Relaxed structures: Pm-3m RuAl(110) on F-43m AlAs(110)

11 cells of RuAl(110) on 6 of AlAs(110), with [1-13] along [1-1-1]; the film is strained by −0.6% and −0.6% in the plane and +0.6% along its normal. The learned potential PET-MAD placed the film on the substrate, for up to three pairs of terminations. DFT then relaxed up to 6 Å on each side of the interface, with the rest of the substrate held and the rest of the film rigid, and the same atoms of each slab alone.

The strained slab of Pm-3m RuAl(110) alone (66 Al and 66 Ru atoms), relaxed in r2SCAN+rVV10:
132
Lattice="8.0146 5.6672 0 -8.0146 11.3344 0 0 0 24" pbc="T T F"
Al -0.718 1.58 6.75
Ru 1.833 1.836 6.718
Ru -1.81 3.899 6.718
Ru 3.29 4.413 6.718
Ru -0.354 6.472 6.718
Al 2.196 6.731 6.75
Ru 4.747 6.989 6.718
Ru -3.996 8.534 6.718
Al -1.445 8.791 6.75
Ru 1.105 9.05 6.718
Al 3.655 9.307 6.75
Ru -2.539 11.11 6.718
Ru 2.561 11.625 6.718
Al -3.632 13.428 6.75
Ru -1.082 13.687 6.718
Al 1.469 13.944 6.75
Ru 0.376 16.262 6.718
Al 0.741 4.154 6.75
Al 5.84 4.671 6.75
Al -2.904 6.216 6.75
Al -5.089 10.853 6.75
Al 0.011 11.368 6.75
Ru 0.011 2.867 8.841
Al 2.561 3.125 8.825
Al -1.082 5.186 8.826
Ru 1.468 5.443 8.841
Al 4.018 5.701 8.825
Ru 6.568 5.958 8.841
Al -4.725 7.246 8.825
Ru -2.175 7.504 8.84
Al 0.375 7.762 8.825
Ru 2.925 8.019 8.84
Al 5.476 8.277 8.825
Ru -5.818 9.565 8.841
Al -3.268 9.822 8.825
Ru -0.718 10.08 8.84
Al 1.832 10.337 8.826
Ru 4.383 10.595 8.841
Al -6.911 11.883 8.825
Ru -4.361 12.141 8.841
Al -1.811 12.398 8.825
Ru 0.74 12.656 8.84
Ru -2.903 14.716 8.84
Al -0.353 14.974 8.825
Al -0.718 1.579 10.939
Ru 1.832 1.837 10.936
Ru -1.811 3.897 10.936
Al 0.739 4.155 10.939
Ru 3.289 4.412 10.936
Al 5.84 4.67 10.938
Al -2.904 6.216 10.939
Ru -0.354 6.473 10.936
Al 2.196 6.731 10.939
Ru 4.747 6.988 10.936
Ru -3.997 8.534 10.936
Al -1.447 8.792 10.939
Ru 1.103 9.049 10.936
Al 3.654 9.307 10.939
Al -5.09 10.853 10.939
Ru -2.54 11.11 10.936
Al 0.011 11.368 10.938
Ru 2.561 11.625 10.936
Al -3.632 13.429 10.939
Ru -1.082 13.686 10.936
Al 1.468 13.944 10.939
Ru 0.375 16.262 10.936
Al 2.56 3.124 13.047
Al -1.083 5.185 13.047
Al 4.017 5.7 13.047
Al -4.726 7.246 13.047
Al 0.374 7.761 13.047
Al 5.474 8.276 13.047
Al -3.269 9.822 13.047
Al 1.831 10.337 13.047
Al -6.912 11.883 13.047
Al -1.812 12.398 13.047
Al -0.355 14.974 13.047
Ru 0.011 2.867 13.061
Ru 1.468 5.442 13.061
Ru 6.568 5.958 13.061
Ru -2.175 7.503 13.061
Ru 2.925 8.018 13.061
Ru -5.818 9.564 13.061
Ru -0.718 10.079 13.061
Ru 4.383 10.595 13.061
Ru -4.361 12.14 13.061
Ru 0.74 12.655 13.061
Ru -2.903 14.716 13.061
Ru 1.832 1.836 15.142
Ru -1.811 3.897 15.142
Ru 3.29 4.412 15.142
Ru -0.353 6.473 15.142
Ru 4.747 6.988 15.142
Ru -3.996 8.534 15.142
Ru 1.104 9.049 15.142
Ru -2.539 11.11 15.142
Ru 2.561 11.625 15.142
Ru -1.082 13.686 15.142
Ru 0.375 16.262 15.142
Al -0.718 1.579 15.172
Al 0.739 4.155 15.172
Al 5.839 4.67 15.172
Al -2.904 6.216 15.172
Al 2.196 6.731 15.172
Al -1.447 8.791 15.172
Al 3.654 9.307 15.172
Al -5.09 10.852 15.172
Al 0.011 11.367 15.172
Al -3.633 13.428 15.172
Al 1.468 13.943 15.172
Al 2.562 3.127 17.226
Al -1.081 5.187 17.226
Al 4.019 5.702 17.226
Al -4.724 7.248 17.226
Al 0.376 7.763 17.226
Al 5.476 8.278 17.226
Al -3.267 9.824 17.226
Al 1.833 10.339 17.226
Al -6.91 11.885 17.226
Al -1.81 12.4 17.226
Al -0.353 14.976 17.226
Ru 0.014 2.869 17.258
Ru 1.471 5.445 17.258
Ru 6.571 5.96 17.258
Ru -2.172 7.506 17.258
Ru 2.928 8.021 17.258
Ru -5.815 9.567 17.258
Ru -0.715 10.082 17.258
Ru 4.385 10.597 17.258
Ru -4.358 12.143 17.258
Ru 0.742 12.658 17.258
Ru -2.901 14.719 17.258
